Relaxed point defects in Ca2SbScO6 (P21/c)

Each is one defect in a periodic cell, named by the atoms that it adds and removes. Nearby atoms may have rearranged, and its site needn't be the most stable one. Unless it was free, the lattice is the bulk crystal's, which may come from another functional.

O in place of one Sb atom (Ca16O49Sb7Sc8, charge +2, atomic moments summing to 0.9 μB), loosely relaxed in r2SCAN:
80
Lattice="-10.9808 0 0.0004 -5.4905 5.6433 -7.853 -5.4905 -5.6433 -7.853" pbc="T T T"
O -11.734 0.241 -14.095
Ca -19.355 -0.304 -13.846
O -17.001 0.161 -13.78
Ca -13.955 -0.294 -13.677
O -9.831 -1.691 -12.212
O -9.281 1.189 -12.169
O -14.842 1.289 -12.202
O -15.305 -1.626 -12.121
Sb -13.745 -2.814 -11.777
Sc -16.526 0.029 -11.765
Sb -8.25 -2.788 -11.748
Sc -10.89 -0.027 -11.65
Sb -13.614 2.765 -11.739
O -12.027 1.657 -11.528
O -12.618 -1.191 -11.416
O -17.6 1.773 -11.372
O -18.154 -1.185 -11.336
O -14.252 -2.97 -9.883
O -14.14 2.476 -9.881
O -8.774 -2.955 -9.823
Ca -11.095 -2.59 -9.84
Ca -16.516 -2.483 -9.772
Ca -13.708 0.158 -9.804
Ca -8.103 0.301 -9.777
O -8.695 2.708 -9.827
Ca -11.013 3.13 -9.848
O -10.364 -0.252 -9.725
O -16.022 -0.114 -9.732
Ca -16.45 2.968 -9.653
O -12.528 -1.149 -8.272
O -11.967 1.613 -8.332
O -6.595 -4.2 -8.226
O -11.987 -3.984 -8.229
O -7.066 -1.176 -8.201
O -6.603 1.616 -8.159
O -12.529 4.488 -8.188
O -7.088 4.799 -8.164
Sc -13.623 2.756 -7.854
Sb -10.982 -5.626 -7.835
Sc -13.722 -2.87 -7.822
Sc -8.354 -2.769 -7.783
Sb -10.987 -0.008 -7.844
Sb -5.504 -0.013 -7.812
Sc -8.294 2.767 -7.786
O -6.147 -5.498 -7.673
O -15.357 3.868 -7.573
O -14.711 -4.569 -7.54
O -15.403 -1.626 -7.467
O -14.899 1.135 -7.472
O -9.403 -4.501 -7.422
O -9.386 1.111 -7.45
O -9.87 4.057 -7.439
O -9.922 -1.581 -7.274
O -11.605 0.256 -5.984
Ca -5.349 -3.159 -5.933
Ca -13.886 -0.288 -5.865
O -5.975 0.174 -5.913
Ca -10.91 2.644 -5.895
Ca -5.434 2.56 -5.884
Ca -10.974 -3.14 -5.847
O -13.213 -2.596 -5.802
O -7.733 -2.563 -5.785
Ca -8.262 -0.197 -5.822
O -13.187 2.964 -5.79
O -7.723 3.035 -5.828
O -9.416 1.303 -4.414
O -4.363 -1.725 -4.276
O -3.815 1.209 -4.249
O -9.78 -1.569 -4.1
Sc -11.153 0.15 -4.05
Sb -2.737 -2.794 -3.904
Sc -5.513 -0.006 -3.896
O -6.705 1.668 -3.559
O -12.702 -1.116 -3.534
O -7.151 -1.227 -3.444
O -12.159 1.746 -3.397
O -9.916 -0.905 -2.776
Ca -2.773 0.333 -2.011
O -4.999 -0.155 -1.883
Ca -8.165 0.294 -1.806

O in place of one Sb atom (Ca16O49Sb7Sc8, charge -2, atomic moments summing to 0.9 μB), loosely relaxed in r2SCAN:
80
Lattice="-10.9808 0 0.0004 -5.4905 5.6433 -7.853 -5.4905 -5.6433 -7.853" pbc="T T T"
Ca -19.358 -0.31 -13.86
O -11.699 0.025 -13.87
O -16.966 0.156 -13.802
Ca -13.988 -0.338 -13.672
O -9.824 -1.663 -12.234
O -14.816 1.209 -12.156
O -9.29 1.171 -12.187
O -15.297 -1.693 -12.112
Sb -8.249 -2.807 -11.797
Sc -16.528 0.023 -11.763
Sc -10.943 -0.001 -11.694
O -18.168 -1.184 -11.357
O -12.648 -1.199 -11.363
O -12.147 1.653 -11.439
O -17.636 1.739 -11.348
O -14.202 -3.068 -9.876
O -8.822 -2.984 -9.915
O -14.225 2.657 -9.9
Ca -11.055 3.144 -9.893
Ca -16.478 -2.607 -9.809
Ca -11.08 -2.543 -9.808
O -16.01 -0.184 -9.752
O -10.384 -0.187 -9.767
Ca -13.714 0.282 -9.836
Ca -8.117 0.324 -9.837
O -8.752 2.654 -9.84
Ca -16.461 3.253 -9.647
O -11.986 1.633 -8.371
O -6.627 -3.742 -8.275
O -12.554 -1.097 -8.33
O -11.938 -3.972 -8.224
O -7.177 -0.961 -8.159
O -6.521 1.702 -8.194
O -12.514 4.519 -8.242
Sc -8.238 -2.773 -7.869
Sb -11.002 0.006 -7.864
O -7.128 4.66 -7.904
Sc -13.683 -2.848 -7.815
Sb -5.492 0.005 -7.84
Sc -8.285 2.74 -7.794
Sc -13.669 2.772 -7.844
O -15.417 -1.635 -7.492
O -14.807 1.033 -7.533
O -15.293 3.81 -7.495
O -14.68 -4.452 -7.418
O -9.36 -4.525 -7.429
O -9.957 -1.593 -7.424
O -9.395 1.114 -7.442
O -9.883 4.017 -7.402
O -5.968 5.287 -7.372
Ca -5.432 -3.329 -6.26
O -11.588 0.248 -6.008
Ca -10.888 -3.13 -5.907
Ca -13.837 -0.302 -5.855
Ca -8.274 -0.301 -5.885
O -5.977 0.207 -5.937
Ca -5.411 2.532 -5.897
O -13.136 -2.572 -5.803
O -7.678 -2.635 -5.83
Ca -10.904 2.537 -5.818
O -13.152 3.01 -5.831
O -7.723 2.993 -5.814
O -9.799 -1.699 -4.408
O -9.321 1.221 -4.4
O -3.837 1.243 -4.412
O -4.396 -1.759 -4.337
Sc -10.987 -0.033 -3.951
Sb -8.219 -2.803 -3.949
Sb -2.765 -2.8 -3.929
Sc -5.479 0.002 -3.885
Sb -8.211 2.78 -3.905
O -12.142 1.746 -3.569
O -6.566 1.75 -3.601
O -7.176 -1.175 -3.477
O -12.757 -1.148 -3.522
O -10.656 -0.195 -2.075
O -4.832 -0.192 -1.896
Ca -2.332 0.419 -1.833
Ca -8.558 0.179 -1.618
Sb -5.449 0.009 -0.028

O in place of one Sb atom (Ca16O49Sb7Sc8, charge -4, atomic moments summing to 0.9 μB), loosely relaxed in r2SCAN:
80
Lattice="-10.9808 0 0.0004 -5.4905 5.6433 -7.853 -5.4905 -5.6433 -7.853" pbc="T T T"
O -10.846 -0.139 -14.361
Ca -13.932 -0.393 -13.897
Ca -19.45 -0.344 -13.923
O -17.025 0.181 -13.83
O -11.861 0.308 -13.5
O -9.3 1.178 -12.263
O -15.299 -1.692 -12.166
O -9.835 -1.688 -12.177
O -14.788 1.183 -12.218
Sc -16.509 0.014 -11.802
Sc -10.93 0.044 -11.669
O -17.645 1.709 -11.395
O -18.148 -1.21 -11.347
O -12.615 -1.23 -11.31
O -12.182 1.676 -11.258
O -14.21 -3.026 -9.904
O -8.802 -3.002 -9.91
Ca -11.055 -2.53 -9.852
O -8.852 2.534 -9.92
O -14.307 2.676 -9.906
Ca -16.481 -2.656 -9.831
O -16.008 -0.236 -9.783
Ca -13.71 0.295 -9.838
Ca -8.084 0.31 -9.836
Ca -11.081 3.156 -9.835
O -10.349 -0.208 -9.735
Ca -16.537 3.477 -9.37
O -11.942 -3.958 -8.28
O -6.616 -3.728 -8.252
O -12.541 -1.094 -8.346
O -11.993 1.619 -8.345
O -12.579 4.545 -8.279
O -6.532 1.643 -8.238
O -7.343 4.426 -8.161
O -7.183 -0.977 -8.145
Sc -13.655 -2.815 -7.853
Sc -8.235 -2.785 -7.866
Sb -16.468 -0.001 -7.869
Sb -10.985 -0.002 -7.858
Sc -13.691 2.766 -7.858
Sc -8.289 2.81 -7.896
O -14.78 0.985 -7.575
O -9.401 -4.526 -7.459
O -14.621 -4.437 -7.522
O -15.404 -1.636 -7.52
O -15.292 3.746 -7.47
O -9.969 -1.629 -7.413
O -9.417 1.082 -7.4
O -10.033 3.961 -7.436
Ca -5.41 -3.318 -6.326
O -11.616 0.214 -6.005
O -5.954 0.206 -5.956
Ca -10.891 -3.144 -5.897
Ca -13.854 -0.308 -5.857
Ca -8.25 -0.293 -5.894
Ca -5.438 2.566 -5.918
O -13.137 -2.566 -5.829
O -7.65 -2.634 -5.811
Ca -10.898 2.495 -5.843
O -13.144 3.008 -5.832
O -7.722 2.996 -5.822
O -9.781 -1.685 -4.45
O -4.375 -1.741 -4.373
O -9.314 1.219 -4.4
O -3.851 1.247 -4.437
Sc -10.989 -0.056 -3.969
Sb -8.233 -2.815 -3.933
Sb -2.765 -2.82 -3.946
Sc -5.471 -0.007 -3.898
Sb -13.735 2.823 -3.945
Sb -8.21 2.806 -3.931
O -12.141 1.732 -3.597
O -6.596 1.717 -3.597
O -12.748 -1.171 -3.53
O -7.184 -1.173 -3.485
O -10.61 -0.069 -2.103
O -4.878 -0.194 -1.912
Ca -8.483 0.242 -1.748
Ca -2.244 0.364 -1.743
Sb -5.496 0.007 -0.043

Ca in place of one O atom (Ca17O47Sb8Sc8, charge +2), loosely relaxed in r2SCAN:
80
Lattice="-10.9808 0 0.0004 -5.4905 5.6433 -7.853 -5.4905 -5.6433 -7.853" pbc="T T T"
Sb -21.797 -0.018 -15.566
O -16.952 0.139 -13.768
Ca -19.207 -0.36 -13.654
Ca -13.764 -0.272 -13.747
O -11.549 0.219 -13.722
O -9.856 -1.741 -12.192
O -14.751 1.14 -12.155
O -9.287 1.201 -12.221
O -15.35 -1.78 -11.968
Sb -13.66 -2.815 -11.758
Sc -16.436 0.039 -11.789
Sc -10.969 -0.006 -11.768
Sb -13.703 2.779 -11.78
O -18.276 -1.079 -11.483
O -17.599 1.738 -11.405
O -12.107 1.698 -11.379
O -12.637 -1.196 -11.343
Ca -15.881 -3.962 -9.982
O -8.684 -2.905 -9.884
O -14.221 2.64 -9.882
O -8.716 2.69 -9.866
O -13.969 -3.062 -9.808
Ca -11.027 -2.547 -9.812
Ca -17.293 -1.996 -9.754
O -10.427 -0.174 -9.759
Ca -13.679 0.289 -9.824
Ca -8.222 0.418 -9.78
Ca -11.02 3.069 -9.812
O -16.062 -0.093 -9.725
Ca -16.507 3.042 -9.73
O -6.599 -3.918 -8.4
O -12.56 -1.083 -8.255
O -12.019 1.622 -8.281
O -12.062 -4.048 -8.164
O -12.572 4.512 -8.175
O -6.976 4.585 -8.17
O -7.212 -0.957 -8.087
O -6.52 1.68 -8.132
Sc -13.621 -2.677 -7.851
Sb -10.947 0.025 -7.871
Sc -8.291 -2.854 -7.782
Sb -5.474 0.029 -7.787
Sc -13.701 2.781 -7.835
Sc -8.202 2.87 -7.829
Sb -10.971 5.611 -7.819
O -9.39 -4.539 -7.467
O -15.461 -1.702 -7.515
O -9.962 -1.646 -7.467
O -14.806 1.039 -7.476
O -9.361 1.138 -7.462
O -15.378 3.882 -7.371
O -9.884 4.022 -7.411
O -11.497 0.184 -5.982
Ca -10.927 -3.163 -5.932
O -13.216 -2.66 -5.852
Ca -8.253 -0.279 -5.898
O -5.956 0.146 -5.904
Ca -5.468 2.513 -5.861
Ca -5.469 -3.06 -5.815
O -7.71 -2.685 -5.832
Ca -13.778 -0.266 -5.842
Ca -10.863 2.527 -5.827
O -13.152 2.964 -5.822
O -7.753 3.014 -5.804
O -9.794 -1.789 -4.429
O -4.315 -1.716 -4.31
O -3.783 1.161 -4.3
O -9.303 1.179 -4.204
Sc -10.978 -0.24 -4.077
Sb -2.78 2.802 -3.97
Sb -13.713 -2.827 -3.937
Sc -5.431 -0.025 -3.917
O -12.693 -1.172 -3.572
O -7.12 -1.245 -3.581
O -6.587 1.687 -3.592
O -12.113 1.74 -3.534
O -10.346 -0.409 -2.049
Ca -7.912 0.149 -2.021
O -5.006 -0.179 -1.879
Ca -2.644 0.278 -1.911

Ca in place of one O atom (Ca17O47Sb8Sc8, charge +4), loosely relaxed in r2SCAN:
80
Lattice="-10.9808 0 0.0004 -5.4905 5.6433 -7.853 -5.4905 -5.6433 -7.853" pbc="T T T"
Ca -14.35 -0.241 -13.819
O -16.888 0.153 -13.823
Ca -19.224 -0.228 -13.725
Ca -11.685 -0.995 -13.541
O -15.311 -1.689 -12.161
O -9.914 -1.619 -12.242
O -14.842 1.211 -12.152
O -9.301 1.226 -12.147
Sb -13.723 -2.808 -11.767
Sb -8.266 -2.79 -11.801
Sc -16.523 0.021 -11.774
O -12.078 1.652 -11.524
O -18.202 -1.155 -11.431
O -12.582 -1.144 -11.418
O -17.641 1.696 -11.41
Sc -10.771 0.146 -11.331
O -14.254 -2.979 -9.868
O -8.805 -2.975 -9.927
Ca -16.553 -2.469 -9.935
O -14.147 2.613 -9.906
Ca -16.423 2.975 -9.945
Ca -11.08 -2.607 -9.765
O -16.004 -0.125 -9.791
Ca -13.705 0.239 -9.811
Ca -8.002 0.344 -9.768
O -8.744 2.665 -9.837
Ca -11.055 3.148 -9.81
O -10.236 -0.226 -9.576
O -6.548 -3.971 -8.459
O -12.184 -4.058 -8.271
O -12.505 -1.138 -8.263
O -7.068 -1.126 -8.255
O -12.026 1.607 -8.286
O -12.649 4.551 -8.264
O -6.533 1.664 -8.221
Sc -8.265 -2.782 -7.894
Sb -16.471 -0.018 -7.891
Sc -13.676 2.817 -7.89
Sc -13.734 -2.78 -7.845
Sb -10.957 0.007 -7.763
Sc -8.269 2.805 -7.828
O -7.109 4.825 -7.811
O -9.493 -4.456 -7.607
O -15.352 -1.575 -7.49
O -14.88 1.131 -7.523
O -9.965 4.03 -7.512
O -9.398 1.179 -7.354
O -9.877 -1.59 -7.338
O -15.539 4.175 -7.306
O -15.123 -4.435 -7.193
O -5.968 0.053 -5.969
Ca -5.206 2.194 -5.951
Ca -10.924 -3.067 -5.884
O -7.703 -2.778 -5.888
Ca -13.81 -0.278 -5.91
Ca -8.293 -0.309 -5.866
O -11.564 0.201 -5.923
Ca -10.969 2.556 -5.86
O -13.297 3.027 -5.865
Ca -5.402 -2.835 -5.843
O -13.215 -2.62 -5.807
O -7.645 3.059 -5.812
O -3.827 1.218 -4.361
O -9.792 -1.706 -4.33
O -4.267 -1.64 -4.259
O -9.29 1.217 -4.332
Sb -8.216 -2.856 -3.979
Sc -10.988 0.01 -3.982
Sb -13.696 -2.778 -3.889
Sc -5.48 -0.008 -3.93
O -7.11 -1.257 -3.621
O -12.147 1.735 -3.599
O -6.64 1.71 -3.572
O -12.589 -1.209 -3.387
Ca -8.036 0.283 -2.144
O -10.27 -0.297 -2.026
Ca -2.772 0.318 -1.964
O -5.053 -0.158 -1.939
Sb -10.902 0.137 -0.321
Sb -5.575 0.018 -0.063

Ca in place of one O atom (Ca17O47Sb8Sc8, charge -2), loosely relaxed in r2SCAN:
80
Lattice="-10.9808 0 0.0004 -5.4905 5.6433 -7.853 -5.4905 -5.6433 -7.853" pbc="T T T"
Sb -11.032 -0.006 -15.634
O -17.119 0.317 -13.87
Ca -13.871 -0.351 -13.74
Ca -19.342 -0.297 -13.681
O -11.609 0.125 -13.724
O -15.519 -1.593 -12.389
O -9.884 -1.807 -12.195
O -9.278 1.253 -12.229
O -14.751 1.136 -12.118
Sc -16.577 -0.008 -11.895
Sc -10.877 -0.017 -11.68
Sb -13.717 2.791 -11.742
O -17.608 1.778 -11.463
O -18.266 -1.188 -11.438
O -12.036 1.79 -11.336
O -12.404 -0.957 -10.915
Ca -14.445 -1.3 -10.267
O -8.684 -3.085 -9.883
Ca -10.943 -2.503 -9.906
O -16.277 -0.167 -9.863
O -10.006 -0.227 -9.86
O -8.709 2.68 -9.9
Ca -16.94 -2.593 -9.771
Ca -7.895 0.339 -9.8
O -14.232 2.712 -9.842
Ca -16.526 3.063 -9.807
Ca -10.957 3.224 -9.815
O -14.764 -3.29 -9.53
Ca -13.127 0.729 -9.443
O -11.98 -3.876 -8.326
O -6.625 -4.064 -8.191
O -7.249 -1.168 -8.171
O -13.599 -1.105 -8.184
O -6.505 1.572 -8.22
O -11.951 2.063 -8.158
O -7.099 4.505 -8.236
O -12.697 4.768 -8.224
Sb -11.015 -5.575 -7.878
Sb -10.857 -0.072 -7.908
Sc -8.209 2.78 -7.894
Sc -13.742 -3.014 -7.815
Sc -8.287 -2.872 -7.805
Sb -16.406 -0.142 -7.764
Sc -13.719 2.987 -7.811
O -14.84 1.293 -7.463
O -9.937 4.057 -7.498
O -9.418 -4.547 -7.406
O -9.336 1.113 -7.42
O -15.41 4.087 -7.37
O -9.871 -1.723 -7.302
O -15.034 -4.494 -7.181
Ca -8.281 -0.423 -5.988
Ca -13.691 -0.224 -6.011
Ca -10.955 2.515 -6.018
Ca -5.343 2.474 -5.994
O -7.583 2.99 -5.968
O -11.465 0.198 -5.87
Ca -10.933 -3.088 -5.816
O -7.705 -2.717 -5.782
O -13.205 -2.568 -5.845
O -6.137 0.285 -5.848
O -13.192 3.044 -5.825
Ca -5.482 -3.233 -5.72
O -4.34 -1.712 -4.353
O -9.179 0.903 -4.381
O -3.761 1.137 -4.381
O -9.855 -1.79 -4.227
Sb -8.125 2.547 -4.137
Sb -13.715 -2.786 -3.959
Sc -5.474 -0.025 -3.967
Sb -2.771 2.781 -3.964
Sc -10.982 -0.026 -3.936
O -12.141 1.685 -3.564
O -12.661 -1.182 -3.512
O -7.148 -1.223 -3.512
O -6.483 1.638 -3.462
Ca -8.269 0.253 -2.08
Ca -2.659 0.232 -1.964
O -4.938 -0.15 -1.9
O -10.51 -0.234 -1.836

Ca in place of one O atom (Ca17O47Sb8Sc8, charge -4), loosely relaxed in r2SCAN:
80
Lattice="-10.9808 0 0.0004 -5.4905 5.6433 -7.853 -5.4905 -5.6433 -7.853" pbc="T T T"
Ca -19.428 -0.215 -13.894
Ca -15.005 -0.607 -13.835
O -17.234 0.348 -13.486
Ca -12.683 0.461 -13.429
O -10.478 0.737 -13.27
O -15.744 -1.751 -12.07
O -9.786 -1.692 -12.112
O -14.654 1.08 -12.119
Sb -8.294 2.63 -11.799
Sb -8.213 -2.796 -11.722
Sb -13.67 2.799 -11.664
Sc -16.661 0.051 -11.624
Sc -10.705 0.112 -11.461
O -12.382 -0.971 -11.374
O -12.074 1.701 -11.216
O -18.268 -1.165 -11.074
O -17.511 1.785 -11.11
O -14.18 -2.785 -9.978
Ca -11.053 -2.467 -9.97
Ca -16.433 -2.459 -9.932
O -8.824 -3.103 -9.844
Ca -13.624 0.203 -9.797
O -14.178 2.538 -9.794
O -8.901 2.538 -9.83
O -15.946 -0.094 -9.662
Ca -16.421 3.095 -9.701
O -10.117 -0.26 -9.583
Ca -11.048 3.104 -9.63
Ca -7.972 0.409 -9.487
O -7.093 4.383 -8.845
O -12.083 -3.925 -8.61
O -6.349 -3.687 -8.357
O -12.382 -1.137 -8.361
O -12.684 4.558 -8.365
O -11.97 1.527 -8.163
O -6.477 1.707 -8.107
O -7.003 -1.052 -8.006
Sc -8.14 -2.878 -7.879
Sc -13.636 -2.797 -7.945
Sc -8.178 3.003 -7.894
O -14.696 -4.516 -7.777
Sb -10.844 -0.075 -7.768
Sb -16.389 0.082 -7.767
Sc -13.669 2.81 -7.771
O -15.206 -1.471 -7.504
O -10.08 3.593 -7.491
O -15.314 3.907 -7.443
O -8.707 -4.631 -7.291
O -9.84 -1.725 -7.284
O -9.238 1.001 -7.317
O -14.795 1.138 -7.349
O -7.424 3.937 -6.254
Ca -5.298 -2.839 -6.151
O -13.122 -2.655 -6.001
O -11.491 0.049 -5.914
O -5.997 0.245 -5.905
Ca -5.472 2.66 -5.868
Ca -10.936 -3.123 -5.786
Ca -13.759 -0.387 -5.798
Ca -8.247 -0.414 -5.794
Ca -10.936 2.301 -5.801
O -7.547 -2.733 -5.694
O -13.109 3.102 -5.749
O -4.357 -1.655 -4.456
O -3.749 1.206 -4.329
O -9.816 -1.844 -4.236
O -9.342 0.984 -4.248
Sb -8.216 2.841 -4.063
Sc -11.005 -0.12 -3.885
Sc -5.458 -0.01 -3.938
O -12.754 -1.273 -3.725
O -6.528 1.7 -3.582
O -7.205 -1.164 -3.501
O -12.134 1.668 -3.538
Ca -2.704 0.243 -2.119
Ca -8.237 0.417 -2.058
O -4.907 -0.298 -2.01
O -10.403 -0.227 -1.954
Sb -5.628 0.1 -0.193
Sb -0.066 0.02 -0.086

Ca in place of one O atom (Ca17O47Sb8Sc8, charge +3, atomic moments summing to 0.6 μB), loosely relaxed in r2SCAN:
80
Lattice="-10.9808 0 0.0004 -5.4905 5.6433 -7.853 -5.4905 -5.6433 -7.853" pbc="T T T"
O -16.941 0.118 -13.754
O -11.511 0.26 -13.787
Ca -19.21 -0.364 -13.653
Ca -13.77 -0.274 -13.729
O -9.861 -1.754 -12.17
O -9.295 1.208 -12.245
O -14.762 1.137 -12.141
O -15.346 -1.822 -11.944
Sb -13.625 -2.814 -11.78
Sc -16.44 0.011 -11.778
Sc -10.956 0 -11.773
Sb -19.203 2.811 -11.791
Sb -13.71 2.777 -11.77
O -18.273 -1.098 -11.477
O -12.64 -1.168 -11.393
O -17.609 1.714 -11.415
O -12.105 1.697 -11.401
Ca -15.821 -3.868 -10.084
O -8.642 -2.926 -9.86
O -14.221 2.634 -9.872
O -8.736 2.669 -9.877
O -13.89 -3.06 -9.813
Ca -11.021 -2.555 -9.815
O -10.428 -0.18 -9.763
Ca -13.686 0.281 -9.836
Ca -8.216 0.412 -9.784
Ca -16.513 3.026 -9.792
Ca -11.03 3.072 -9.817
Ca -17.337 -2.011 -9.716
O -16.072 -0.118 -9.722
O -6.485 -3.972 -8.379
O -12.565 -1.057 -8.254
O -12.016 1.631 -8.265
O -6.519 1.683 -8.158
O -12.58 4.519 -8.163
O -7.062 4.556 -8.222
O -12.055 -4.047 -8.134
O -7.222 -0.969 -8.059
Sb -10.947 0.023 -7.873
Sc -8.328 -2.85 -7.761
Sc -13.599 -2.655 -7.846
Sb -5.48 0.034 -7.791
Sc -13.695 2.793 -7.845
Sc -8.228 2.84 -7.838
Sb -10.97 5.605 -7.805
Sb -5.471 5.588 -7.801
O -9.374 -4.556 -7.469
O -15.452 -1.695 -7.52
O -9.975 -1.665 -7.461
O -14.837 1.08 -7.462
O -9.362 1.117 -7.454
O -15.366 3.995 -7.356
O -9.892 4.01 -7.411
O -11.49 0.175 -5.971
Ca -10.932 -3.176 -5.895
Ca -13.787 -0.252 -5.856
Ca -8.246 -0.28 -5.882
O -5.951 0.144 -5.905
Ca -5.445 2.512 -5.875
Ca -5.483 -3.02 -5.791
O -7.744 -2.688 -5.827
O -13.208 -2.643 -5.847
Ca -10.884 2.539 -5.841
O -13.179 2.954 -5.826
O -7.735 3.017 -5.823
O -9.817 -1.786 -4.353
O -4.294 -1.698 -4.303
O -3.761 1.143 -4.263
O -9.271 1.155 -4.19
Sc -10.994 -0.216 -4.082
Sb -2.776 2.798 -3.966
Sc -5.432 -0.027 -3.927
O -7.116 -1.252 -3.591
O -6.551 1.702 -3.622
O -12.658 -1.197 -3.538
O -12.106 1.728 -3.549
Ca -7.862 0.169 -2.024
Ca -2.706 0.261 -1.964
O -10.33 -0.332 -1.917
O -5.042 -0.17 -1.876

Ca in place of one O atom (Ca17O47Sb8Sc8, charge +1, atomic moments summing to 0.6 μB), loosely relaxed in r2SCAN:
80
Lattice="-10.9808 0 0.0004 -5.4905 5.6433 -7.853 -5.4905 -5.6433 -7.853" pbc="T T T"
Sb -10.874 -0.109 -15.525
O -16.962 0.159 -13.778
Ca -19.211 -0.346 -13.652
Ca -13.785 -0.29 -13.749
O -11.56 0.199 -13.697
O -9.84 -1.732 -12.188
O -14.756 1.155 -12.184
O -9.282 1.203 -12.2
O -15.329 -1.722 -12.015
Sb -13.683 -2.811 -11.759
Sc -10.968 -0.003 -11.75
Sc -16.436 0.058 -11.796
Sb -13.703 2.788 -11.792
O -18.253 -1.082 -11.47
O -17.604 1.741 -11.4
O -12.114 1.694 -11.375
O -12.632 -1.203 -11.336
O -8.715 -2.899 -9.89
O -14.225 2.616 -9.891
O -8.746 2.671 -9.871
Ca -15.901 -4.086 -9.833
O -14.023 -3.041 -9.822
Ca -11.041 -2.534 -9.803
Ca -17.206 -2.007 -9.764
O -10.436 -0.174 -9.754
Ca -13.675 0.282 -9.813
Ca -8.228 0.406 -9.796
Ca -11.039 3.07 -9.813
O -16.048 -0.059 -9.731
Ca -16.516 3.047 -9.742
O -6.626 -3.792 -8.366
O -12.036 1.619 -8.295
O -12.024 -4.034 -8.192
O -12.568 -1.086 -8.243
O -12.564 4.508 -8.187
O -7.09 4.534 -8.187
O -7.208 -0.932 -8.117
O -6.521 1.692 -8.132
Sb -10.967 0.021 -7.864
Sc -8.285 -2.83 -7.788
Sc -13.648 -2.732 -7.829
Sb -5.479 0.048 -7.791
Sc -13.698 2.782 -7.833
Sc -8.226 2.851 -7.829
Sb -10.965 5.61 -7.823
O -9.377 -4.55 -7.478
O -15.459 -1.665 -7.517
O -9.968 -1.636 -7.469
O -14.813 1.054 -7.468
O -9.381 1.128 -7.462
O -9.913 4.004 -7.403
O -15.367 3.853 -7.308
Ca -10.927 -3.157 -5.961
O -11.513 0.201 -5.977
Ca -5.443 -3.082 -5.867
Ca -13.777 -0.27 -5.863
Ca -8.26 -0.276 -5.912
O -5.965 0.161 -5.902
O -7.675 -2.672 -5.834
O -13.187 -2.62 -5.831
Ca -10.851 2.518 -5.805
Ca -5.471 2.501 -5.821
O -13.13 2.956 -5.812
O -7.748 3.013 -5.802
O -9.773 -1.789 -4.52
O -4.313 -1.711 -4.328
O -3.775 1.165 -4.301
O -9.318 1.21 -4.241
Sc -10.946 -0.241 -4.069
Sb -13.743 2.806 -3.956
Sb -13.713 -2.813 -3.928
Sc -5.431 -0.028 -3.921
O -7.112 -1.246 -3.571
O -6.594 1.692 -3.586
O -12.678 -1.173 -3.527
O -12.095 1.746 -3.489
O -10.18 -0.51 -2.19
Ca -7.891 0.162 -2.021
O -4.997 -0.189 -1.884
Ca -2.654 0.302 -1.892

Ca in place of one O atom (Ca17O47Sb8Sc8, charge -3, atomic moments summing to 0.9 μB), loosely relaxed in r2SCAN:
80
Lattice="-10.9808 0 0.0004 -5.4905 5.6433 -7.853 -5.4905 -5.6433 -7.853" pbc="T T T"
Ca -15.051 -0.557 -13.899
Ca -19.416 -0.215 -13.849
O -17.211 0.33 -13.487
Ca -12.726 0.471 -13.415
O -10.506 0.757 -13.252
O -15.59 -1.751 -12.097
O -9.785 -1.68 -12.096
O -14.691 1.118 -12.148
Sb -13.697 -2.708 -11.897
Sb -8.287 2.625 -11.804
Sb -8.205 -2.799 -11.728
Sb -13.677 2.807 -11.665
Sc -16.616 0.074 -11.621
Sc -10.743 0.098 -11.46
O -12.455 -1.003 -11.381
O -12.108 1.676 -11.199
O -18.209 -1.184 -11.115
O -17.476 1.791 -11.132
O -14.202 -2.791 -9.966
Ca -11.013 -2.485 -9.973
Ca -16.444 -2.467 -9.934
O -8.777 -3.101 -9.842
O -8.89 2.514 -9.822
O -14.213 2.56 -9.802
O -15.936 -0.117 -9.669
Ca -13.626 0.234 -9.748
Ca -16.468 3.126 -9.671
O -10.129 -0.268 -9.599
Ca -11.043 3.106 -9.642
Ca -7.972 0.37 -9.519
O -12.129 -3.941 -8.705
O -7.125 4.345 -8.689
O -12.377 -1.157 -8.379
O -12.683 4.562 -8.394
O -6.291 -3.665 -8.294
O -11.979 1.514 -8.172
O -6.488 1.682 -8.11
O -7.003 -1.061 -8.024
Sb -16.493 -5.595 -7.891
Sc -8.122 -2.89 -7.864
Sc -13.637 -2.797 -7.945
Sc -8.235 2.921 -7.886
O -14.673 -4.546 -7.755
Sb -10.85 -0.095 -7.778
Sb -16.384 0.068 -7.779
Sc -13.671 2.828 -7.785
O -15.189 -1.47 -7.498
O -10.107 3.609 -7.525
O -8.626 -4.694 -7.357
O -14.798 1.147 -7.364
O -15.313 3.918 -7.428
O -9.846 -1.75 -7.298
O -9.25 0.984 -7.341
Ca -5.309 -2.802 -6.122
O -13.11 -2.643 -6
O -7.605 3.692 -6.012
O -11.484 0.045 -5.919
O -5.975 0.198 -5.915
Ca -5.422 2.593 -5.864
Ca -13.759 -0.373 -5.795
Ca -8.236 -0.402 -5.81
Ca -10.943 2.31 -5.832
O -13.117 3.103 -5.759
Ca -10.936 -3.096 -5.732
O -7.559 -2.748 -5.694
O -4.332 -1.637 -4.431
O -9.315 1.097 -4.316
O -3.762 1.227 -4.345
O -9.784 -1.772 -4.245
Sc -11 -0.086 -3.898
Sc -5.455 -0.006 -3.945
O -12.724 -1.277 -3.681
O -6.532 1.78 -3.704
O -12.12 1.678 -3.558
O -7.196 -1.154 -3.511
Ca -8.272 0.423 -2.078
O -4.9 -0.275 -2.026
Ca -2.677 0.217 -2.045
O -10.46 -0.189 -1.945
Sb -5.652 0.128 -0.229
